Relaxed structures from a DFT study of SiH3Cl adsorbed on hydroxylated monoclinic ZrO2(-111), with 4.5 bridging OH per nm²

They can include metastable forms and reference structures, such as a clean host or a free molecule. Learned potentials proposed many of the starting structures, and made any amorphous part.

A slab (ClH15O78SiZr36), relaxed in r2SCAN+rVV10 with the first 45 atoms held:
131
Lattice="11.9703 0 0 -4.9808 11.1149 0 0 0 27" pbc="T T F"
H 0.136 2.003 5.001
H 6.455 5.707 5.001
H 0.808 9.414 5
H 7.439 2.711 5.131
H 1.79 6.416 5.131
H -3.862 10.115 5.135
O -0.314 2.757 5.399
O 6.005 6.461 5.4
O 0.357 10.167 5.4
O 7.946 3.331 5.665
O 2.297 7.037 5.664
O -3.355 10.739 5.665
O 10.665 0.424 6.316
O 5.014 4.129 6.315
O -0.636 7.834 6.316
O 4.149 0.677 6.63
O 8.146 0.699 6.563
Zr 9.684 2.355 6.648
O -1.501 4.382 6.631
O 2.496 4.404 6.561
Zr 4.033 6.059 6.648
O -3.155 8.109 6.562
O 4.819 8.087 6.63
Zr -1.617 9.764 6.647
Zr 3.741 2.632 7.046
Zr -1.91 6.337 7.046
Zr 4.411 10.042 7.046
Zr 6.226 0.108 7.101
Zr 0.575 3.813 7.1
Zr 6.894 7.518 7.101
O 1.75 2.014 7.175
O 8.07 5.719 7.178
O 2.42 9.424 7.178
Zr 0.501 0.4 7.405
Zr 6.821 4.106 7.405
Zr 1.17 7.811 7.405
O 5.89 2.14 7.743
O 0.24 5.845 7.743
O 6.559 9.55 7.743
O -0.659 2.231 8.026
O 5.661 5.936 8.027
O 0.011 9.641 8.027
O 8.57 3.07 8.241
O 2.919 6.775 8.241
O -2.731 10.48 8.24
O 3.797 3.013 8.988
O -1.845 6.722 8.994
O 4.47 10.435 8.976
O 6.675 0.2 9.31
O 1.033 3.894 9.324
O 7.361 7.603 9.316
O 0.249 0.316 9.547
O 6.564 4.026 9.545
O 0.905 7.723 9.546
Zr 5.561 2.038 9.843
Zr 6.224 9.438 9.831
Zr -0.096 5.74 9.871
O 4.243 0.468 10.022
O -1.406 4.169 10.01
O 4.915 7.872 9.995
Zr -0.279 2.337 10.177
Zr 6.04 6.05 10.167
Zr 0.393 9.745 10.162
Zr 8.621 3.561 10.26
Zr 2.968 7.261 10.254
Zr -2.673 10.972 10.274
O 9.744 1.729 10.421
O 4.095 5.429 10.417
O -1.555 9.144 10.45
Zr 8.418 0.166 10.565
Zr 2.773 3.864 10.584
Zr -2.85 7.553 10.591
O 1.789 1.867 10.899
O 8.101 5.588 10.893
O 2.451 9.29 10.853
O 7.3 2.002 11.101
O 1.658 5.695 11.103
O -4.006 9.398 11.093
O 4.54 2.891 11.442
O 5.181 10.28 11.411
O -1.105 6.583 11.487
O -0.217 2.854 12.194
O 6.103 6.558 12.189
O 0.457 10.254 12.184
O 8.99 3.658 12.388
O 3.343 7.361 12.38
O -2.311 11.06 12.476
O 8.097 0.059 12.667
O 2.444 3.755 12.694
O -3.155 7.497 12.702
Zr 1.527 1.775 13.042
Zr 7.838 5.498 13.03
Zr 2.216 9.177 13.006
O 0.208 0.198 13.13
O 0.91 7.594 13.175
Zr -3.666 9.491 13.237
Zr 7.794 2.106 13.32
O 6.59 3.905 13.27
Zr 2.095 5.797 13.311
Zr 5.216 10.688 13.344
Zr 4.587 3.295 13.376
Zr -1.045 6.965 13.491
O 5.844 1.53 13.79
O 9.832 1.531 13.781
Zr -1.344 3.553 13.78
O 0.174 5.202 13.824
O 4.188 5.242 13.779
Zr 4.96 7.253 13.782
O 6.447 8.919 13.783
Zr -0.528 11.081 13.775
O 3.33 1.776 14.14
O -2.327 5.454 14.092
O -1.613 9.053 14.066
O 3.995 9.16 14.094
O 6.73 6.324 14.745
O 1.189 10.022 14.663
O 0.376 2.545 14.758
O 8.664 3.152 15.023
O 2.952 6.836 15.003
O -3.242 10.412 15.203
H 7.287 6.922 15.267
H 0.883 3.075 15.382
H 8.222 3.897 15.446
H 0.942 9.444 15.399
H 2.459 7.507 15.489
H -3.011 8.061 15.692
H -0.921 10.461 15.739
Si -2.015 9.239 15.797
H -3.837 10.836 15.824
Cl -0.327 7.605 16.141
H -2.146 9.479 17.266

A slab (ClH15O78SiZr36), relaxed in r2SCAN+rVV10 with the first 45 atoms held:
131
Lattice="11.9703 0 0 -4.9808 11.1149 0 0 0 27" pbc="T T F"
H 0.136 2.003 5.001
H 6.455 5.707 5.001
H 0.808 9.414 5
H 7.439 2.711 5.131
H 1.79 6.416 5.131
H -3.862 10.115 5.135
O -0.314 2.757 5.399
O 6.005 6.461 5.4
O 0.357 10.167 5.4
O 7.946 3.331 5.665
O 2.297 7.037 5.664
O -3.355 10.739 5.665
O 10.665 0.424 6.316
O 5.014 4.129 6.315
O -0.636 7.834 6.316
O 4.149 0.677 6.63
O 8.146 0.699 6.563
Zr 9.684 2.355 6.648
O -1.501 4.382 6.631
O 2.496 4.404 6.561
Zr 4.033 6.059 6.648
O -3.155 8.109 6.562
O 4.819 8.087 6.63
Zr -1.617 9.764 6.647
Zr 3.741 2.632 7.046
Zr -1.91 6.337 7.046
Zr 4.411 10.042 7.046
Zr 6.226 0.108 7.101
Zr 0.575 3.813 7.1
Zr 6.894 7.518 7.101
O 1.75 2.014 7.175
O 8.07 5.719 7.178
O 2.42 9.424 7.178
Zr 0.501 0.4 7.405
Zr 6.821 4.106 7.405
Zr 1.17 7.811 7.405
O 5.89 2.14 7.743
O 0.24 5.845 7.743
O 6.559 9.55 7.743
O -0.659 2.231 8.026
O 5.661 5.936 8.027
O 0.011 9.641 8.027
O 8.57 3.07 8.241
O 2.919 6.775 8.241
O -2.731 10.48 8.24
O 3.799 3.017 8.991
O -1.856 6.71 8.984
O 4.457 10.409 8.989
O 6.684 0.183 9.33
O 1.039 3.897 9.317
O 7.342 7.603 9.308
O 0.244 0.318 9.544
O 6.559 4.022 9.544
O 0.922 7.723 9.545
Zr -0.089 5.731 9.839
Zr 6.227 9.443 9.841
Zr 5.554 2.034 9.864
O 4.25 0.463 10.029
O -1.402 4.176 10.029
O 4.911 7.874 10.057
Zr -0.281 2.34 10.163
Zr 6.049 6.04 10.164
Zr 0.391 9.74 10.169
Zr 8.615 3.558 10.259
Zr 2.972 7.246 10.283
Zr -2.681 10.961 10.257
O 9.732 1.73 10.4
O 4.094 5.434 10.44
O -1.561 9.138 10.389
Zr 8.421 0.165 10.589
Zr 2.794 3.852 10.593
Zr -2.877 7.574 10.574
O 1.791 1.878 10.891
O 8.104 5.584 10.871
O 2.456 9.249 10.927
O 7.298 2.005 11.111
O 1.641 5.69 11.118
O -4.006 9.395 11.097
O -1.076 6.655 11.421
O 5.223 10.334 11.425
O 4.55 2.897 11.461
O -0.237 2.787 12.177
O 6.099 6.518 12.187
O 0.441 10.194 12.199
O 8.966 3.659 12.396
O -2.331 11.012 12.375
O 3.293 7.295 12.529
O 8.076 0.063 12.678
O 2.517 3.778 12.719
O -3.2 7.452 12.671
Zr 1.5 1.762 13.015
Zr 7.845 5.482 13.037
Zr 2.18 9.184 13.067
O 0.28 0.18 13.32
Zr 7.746 2.085 13.338
O 6.561 3.885 13.313
Zr 2.029 5.729 13.333
Zr -3.501 9.488 13.329
Zr -1.081 6.945 13.371
Zr 5.26 10.712 13.36
Zr 4.599 3.215 13.461
O 0.085 5.143 13.626
O 0.965 7.547 13.556
O 5.801 1.488 13.786
O 9.831 1.531 13.773
Zr -1.368 3.54 13.771
Zr 5.122 7.392 13.776
O -1.459 8.909 13.794
O 6.51 8.931 13.759
Zr -0.689 10.932 13.778
O 3.304 1.682 14.024
O 4.002 9.211 14.041
O 4.153 5.338 14.14
O -2.333 5.467 14.126
O 0.421 2.636 14.735
O 6.816 6.355 14.688
O 1.059 10.047 14.76
O 8.654 3.13 15.028
O -2.614 10.526 15.035
H 0.984 3.289 15.177
H 1.919 0.161 15.445
H 6.473 5.762 15.389
H 0.925 9.376 15.437
H 3.914 3.412 15.513
H 8.209 3.85 15.487
O 2.199 5.213 15.454
Si 3.977 4.914 15.885
H 5.491 4.833 16.113
H 1.624 5.408 16.199
Cl 4.231 7.305 16.244
H 3.599 4.765 17.324

A slab (ClH15O78SiZr36), relaxed in r2SCAN+rVV10 with the first 45 atoms held:
131
Lattice="11.9703 0 0 -4.9808 11.1149 0 0 0 27" pbc="T T F"
H 0.136 2.003 5.001
H 6.455 5.707 5.001
H 0.808 9.414 5
H 7.439 2.711 5.131
H 1.79 6.416 5.131
H -3.862 10.115 5.135
O -0.314 2.757 5.399
O 6.005 6.461 5.4
O 0.357 10.167 5.4
O 7.946 3.331 5.665
O 2.297 7.037 5.664
O -3.355 10.739 5.665
O 10.665 0.424 6.316
O 5.014 4.129 6.315
O -0.636 7.834 6.316
O 4.149 0.677 6.63
O 8.146 0.699 6.563
Zr 9.684 2.355 6.648
O -1.501 4.382 6.631
O 2.496 4.404 6.561
Zr 4.033 6.059 6.648
O -3.155 8.109 6.562
O 4.819 8.087 6.63
Zr -1.617 9.764 6.647
Zr 3.741 2.632 7.046
Zr -1.91 6.337 7.046
Zr 4.411 10.042 7.046
Zr 6.226 0.108 7.101
Zr 0.575 3.813 7.1
Zr 6.894 7.518 7.101
O 1.75 2.014 7.175
O 8.07 5.719 7.178
O 2.42 9.424 7.178
Zr 0.501 0.4 7.405
Zr 6.821 4.106 7.405
Zr 1.17 7.811 7.405
O 5.89 2.14 7.743
O 0.24 5.845 7.743
O 6.559 9.55 7.743
O -0.659 2.231 8.026
O 5.661 5.936 8.027
O 0.011 9.641 8.027
O 8.57 3.07 8.241
O 2.919 6.775 8.241
O -2.731 10.48 8.24
O 3.8 3.018 8.993
O -1.854 6.712 8.982
O 4.458 10.411 8.988
O 6.684 0.184 9.331
O 1.04 3.897 9.317
O 7.342 7.604 9.306
O 0.244 0.319 9.544
O 6.558 4.022 9.543
O 0.922 7.723 9.546
Zr -0.089 5.732 9.839
Zr 6.226 9.443 9.84
Zr 5.553 2.035 9.865
O 4.25 0.462 10.028
O -1.402 4.175 10.022
O 4.909 7.874 10.051
Zr -0.281 2.342 10.163
Zr 6.049 6.041 10.164
Zr 0.39 9.74 10.171
Zr 8.615 3.561 10.256
Zr 2.973 7.246 10.282
Zr -2.681 10.962 10.257
O 9.733 1.73 10.403
O 4.096 5.433 10.443
O -1.561 9.138 10.39
Zr 8.421 0.166 10.587
Zr 2.795 3.851 10.595
Zr -2.878 7.574 10.57
O 1.791 1.88 10.889
O 8.104 5.585 10.865
O 2.456 9.25 10.925
O 7.298 2.007 11.11
O 1.644 5.688 11.114
O -4.008 9.396 11.094
O -1.087 6.643 11.42
O 5.217 10.329 11.425
O 4.55 2.889 11.469
O -0.233 2.795 12.176
O 6.104 6.53 12.184
O 0.435 10.194 12.204
O 8.975 3.666 12.391
O -2.334 11.017 12.371
O 3.309 7.3 12.531
O 8.075 0.07 12.677
O 2.516 3.779 12.722
O -3.203 7.456 12.668
Zr 1.504 1.763 13.012
Zr 7.85 5.488 13.031
Zr 2.179 9.179 13.063
O 0.275 0.186 13.307
Zr 7.751 2.097 13.325
O 6.561 3.893 13.281
Zr 2.027 5.734 13.327
Zr -3.505 9.494 13.32
Zr -1.082 6.954 13.368
Zr 5.255 10.718 13.356
Zr 4.605 3.222 13.469
O 0.954 7.549 13.471
O 0.088 5.15 13.639
O 9.829 1.537 13.778
Zr -1.363 3.548 13.771
Zr 5.124 7.397 13.776
O -1.465 8.919 13.776
O 6.503 8.94 13.757
Zr -0.689 10.923 13.789
O 5.822 1.51 13.853
O 3.317 1.673 14.013
O 4.154 5.341 14.134
O -2.332 5.47 14.124
O 3.99 9.225 14.059
O 0.426 2.636 14.734
O 6.819 6.352 14.682
O 1.054 10.013 14.758
O 8.646 3.138 15.024
O -2.627 10.53 15.029
H 0.985 3.288 15.18
H 1.905 0.163 15.439
H 6.48 5.767 15.39
H 1.551 10.514 15.411
H 3.856 3.424 15.499
H 8.203 3.862 15.479
O 2.202 5.271 15.456
Si 3.97 4.922 15.878
H 5.486 4.791 16.088
H 1.626 5.478 16.196
Cl 4.293 7.3 16.256
H 3.6 4.773 17.32

A slab (ClH15O78SiZr36), relaxed in r2SCAN+rVV10 with the first 45 atoms held:
131
Lattice="11.9703 0 0 -4.9808 11.1149 0 0 0 27" pbc="T T F"
H 0.136 2.003 5.001
H 6.455 5.707 5.001
H 0.808 9.414 5
H 7.439 2.711 5.131
H 1.79 6.416 5.131
H -3.862 10.115 5.135
O -0.314 2.757 5.399
O 6.005 6.461 5.4
O 0.357 10.167 5.4
O 7.946 3.331 5.665
O 2.297 7.037 5.664
O -3.355 10.739 5.665
O 10.665 0.424 6.316
O 5.014 4.129 6.315
O -0.636 7.834 6.316
O 4.149 0.677 6.63
O 8.146 0.699 6.563
Zr 9.684 2.355 6.648
O -1.501 4.382 6.631
O 2.496 4.404 6.561
Zr 4.033 6.059 6.648
O -3.155 8.109 6.562
O 4.819 8.087 6.63
Zr -1.617 9.764 6.647
Zr 3.741 2.632 7.046
Zr -1.91 6.337 7.046
Zr 4.411 10.042 7.046
Zr 6.226 0.108 7.101
Zr 0.575 3.813 7.1
Zr 6.894 7.518 7.101
O 1.75 2.014 7.175
O 8.07 5.719 7.178
O 2.42 9.424 7.178
Zr 0.501 0.4 7.405
Zr 6.821 4.106 7.405
Zr 1.17 7.811 7.405
O 5.89 2.14 7.743
O 0.24 5.845 7.743
O 6.559 9.55 7.743
O -0.659 2.231 8.026
O 5.661 5.936 8.027
O 0.011 9.641 8.027
O 8.57 3.07 8.241
O 2.919 6.775 8.241
O -2.731 10.48 8.24
O 3.805 3.018 8.995
O -1.853 6.718 8.979
O 4.461 10.418 8.99
O 6.685 0.19 9.329
O 1.04 3.895 9.315
O 7.345 7.606 9.305
O 0.242 0.318 9.545
O 6.557 4.016 9.546
O 0.92 7.727 9.545
Zr -0.093 5.732 9.834
Zr 6.227 9.444 9.843
Zr 5.557 2.033 9.868
O 4.248 0.465 10.021
O -1.402 4.17 10.016
O 4.909 7.876 10.027
Zr -0.28 2.341 10.167
Zr 6.049 6.039 10.155
Zr 0.389 9.746 10.175
Zr 8.619 3.553 10.259
Zr 2.975 7.26 10.274
Zr -2.682 10.965 10.258
O 9.738 1.723 10.411
O -1.559 9.139 10.401
O 4.097 5.437 10.451
Zr 8.421 0.159 10.593
Zr 2.795 3.85 10.591
Zr -2.879 7.575 10.569
O 1.788 1.881 10.888
O 8.112 5.579 10.855
O 2.451 9.267 10.914
O 7.3 1.996 11.12
O 1.646 5.691 11.093
O -4.005 9.402 11.094
O -1.096 6.625 11.417
O 5.205 10.301 11.444
O 4.548 2.884 11.484
O -0.229 2.809 12.184
O 6.133 6.564 12.155
O 0.441 10.223 12.205
O 8.981 3.658 12.391
O -2.326 11.038 12.378
O 3.309 7.344 12.497
O 8.085 0.052 12.7
O 2.491 3.775 12.715
O -3.196 7.463 12.664
Zr 1.509 1.768 13.02
Zr 7.859 5.487 13.017
Zr 2.185 9.188 13.063
O 0.264 0.189 13.279
Zr 7.752 2.098 13.336
O 6.569 3.896 13.282
Zr 2.02 5.755 13.267
Zr -3.507 9.504 13.318
Zr -1.086 6.965 13.363
O 0.933 7.572 13.369
Zr 5.25 10.702 13.379
Zr 4.593 3.235 13.474
O 0.108 5.165 13.681
Zr 5.134 7.386 13.741
O 9.832 1.53 13.78
Zr -1.358 3.549 13.777
O -1.466 8.929 13.777
O 6.508 8.949 13.769
Zr -0.685 10.937 13.795
O 5.825 1.514 13.869
O 4.195 5.343 13.941
O 3.317 1.697 14.051
O -2.328 5.465 14.109
O 3.987 9.178 14.14
O 0.411 2.608 14.743
O 6.84 6.382 14.657
O 1.046 9.997 14.762
O 8.657 3.139 15.027
O -2.639 10.54 15.024
H 0.953 3.179 15.301
O 2.357 5.752 15.394
H 6.501 5.772 15.351
H 1.538 10.49 15.426
H 1.897 0.167 15.45
H 8.218 3.863 15.486
H 3.719 3.732 15.562
Si 4.07 5.252 15.736
H 4.509 6.829 15.688
H 5.539 4.864 15.981
H 1.833 5.926 16.182
Cl 3.638 5.324 17.853

A slab (ClH15O78SiZr36), relaxed in r2SCAN+rVV10 with the first 45 atoms held:
131
Lattice="11.9703 0 0 -4.9808 11.1149 0 0 0 27" pbc="T T F"
H 0.136 2.003 5.001
H 6.455 5.707 5.001
H 0.808 9.414 5
H 7.439 2.711 5.131
H 1.79 6.416 5.131
H -3.862 10.115 5.135
O -0.314 2.757 5.399
O 6.005 6.461 5.4
O 0.357 10.167 5.4
O 7.946 3.331 5.665
O 2.297 7.037 5.664
O -3.355 10.739 5.665
O 10.665 0.424 6.316
O 5.014 4.129 6.315
O -0.636 7.834 6.316
O 4.149 0.677 6.63
O 8.146 0.699 6.563
Zr 9.684 2.355 6.648
O -1.501 4.382 6.631
O 2.496 4.404 6.561
Zr 4.033 6.059 6.648
O -3.155 8.109 6.562
O 4.819 8.087 6.63
Zr -1.617 9.764 6.647
Zr 3.741 2.632 7.046
Zr -1.91 6.337 7.046
Zr 4.411 10.042 7.046
Zr 6.226 0.108 7.101
Zr 0.575 3.813 7.1
Zr 6.894 7.518 7.101
O 1.75 2.014 7.175
O 8.07 5.719 7.178
O 2.42 9.424 7.178
Zr 0.501 0.4 7.405
Zr 6.821 4.106 7.405
Zr 1.17 7.811 7.405
O 5.89 2.14 7.743
O 0.24 5.845 7.743
O 6.559 9.55 7.743
O -0.659 2.231 8.026
O 5.661 5.936 8.027
O 0.011 9.641 8.027
O 8.57 3.07 8.241
O 2.919 6.775 8.241
O -2.731 10.48 8.24
O 3.793 3.017 8.989
O -1.853 6.722 8.992
O 4.478 10.456 8.964
O 6.671 0.201 9.304
O 1.035 3.889 9.33
O 7.358 7.6 9.311
O 0.249 0.315 9.549
O 6.576 4.042 9.544
O 0.902 7.72 9.542
Zr 5.556 2.046 9.837
Zr 6.23 9.437 9.831
Zr -0.093 5.729 9.853
O 4.25 0.471 10.039
O -1.402 4.162 10.007
O 4.907 7.866 9.964
Zr -0.265 2.321 10.207
Zr 6.029 6.057 10.163
Zr 2.965 7.259 10.245
Zr 0.386 9.75 10.16
Zr 8.629 3.569 10.256
Zr -2.68 10.979 10.293
O 4.089 5.437 10.433
O -1.547 9.139 10.429
Zr 8.413 0.165 10.541
O 9.753 1.724 10.45
Zr 2.757 3.853 10.606
Zr -2.857 7.575 10.591
O 2.434 9.29 10.847
O 1.81 1.865 10.93
O 8.102 5.614 10.916
O 7.301 2.014 11.086
O 1.646 5.705 11.117
O -3.996 9.379 11.08
O 4.561 2.929 11.428
O 5.095 10.187 11.384
O -1.113 6.58 11.456
O -0.193 2.91 12.202
O 6.112 6.617 12.193
O 0.453 10.214 12.217
O 8.995 3.663 12.379
O 3.317 7.373 12.383
O -2.233 10.994 12.463
O 8.106 0.078 12.651
O 0.153 0.201 12.709
O 2.441 3.771 12.71
O -3.082 7.6 12.758
Zr 7.824 5.528 13.027
Zr 2.222 9.19 12.99
Zr 1.491 1.725 13.136
Zr 7.818 2.119 13.291
O 6.609 3.941 13.269
Zr 2.101 5.798 13.323
O 0.901 7.612 13.293
Zr -3.664 9.604 13.271
Zr 5.234 10.71 13.286
Zr 4.595 3.336 13.352
Zr -1.045 6.94 13.422
Zr 4.49 0.034 13.795
O 9.854 1.528 13.78
O 5.875 1.566 13.768
Zr -1.34 3.569 13.763
O 0.143 5.22 13.794
O 4.189 5.283 13.769
Zr 4.945 7.288 13.778
O 6.47 8.994 13.822
O 3.383 1.81 14.03
O -2.358 5.465 14.072
O 3.992 9.188 14.087
O -1.494 9.059 14.37
O 1.218 10.046 14.661
O 1.407 0.004 14.795
O 0.336 2.596 14.761
O 6.703 6.355 14.753
O 8.667 3.137 15.02
O 2.979 6.87 15.016
H 7.206 6.925 15.344
H 0.24 1.902 15.423
H 8.205 3.879 15.428
H 2.507 7.601 15.429
H 2.074 0.059 15.499
H 1.558 10.336 15.51
H -1.199 7.071 15.647
Si -1.222 8.579 15.951
Cl 4.059 0.098 16.398
H 0.08 8.663 16.627
H -2.417 8.691 16.814
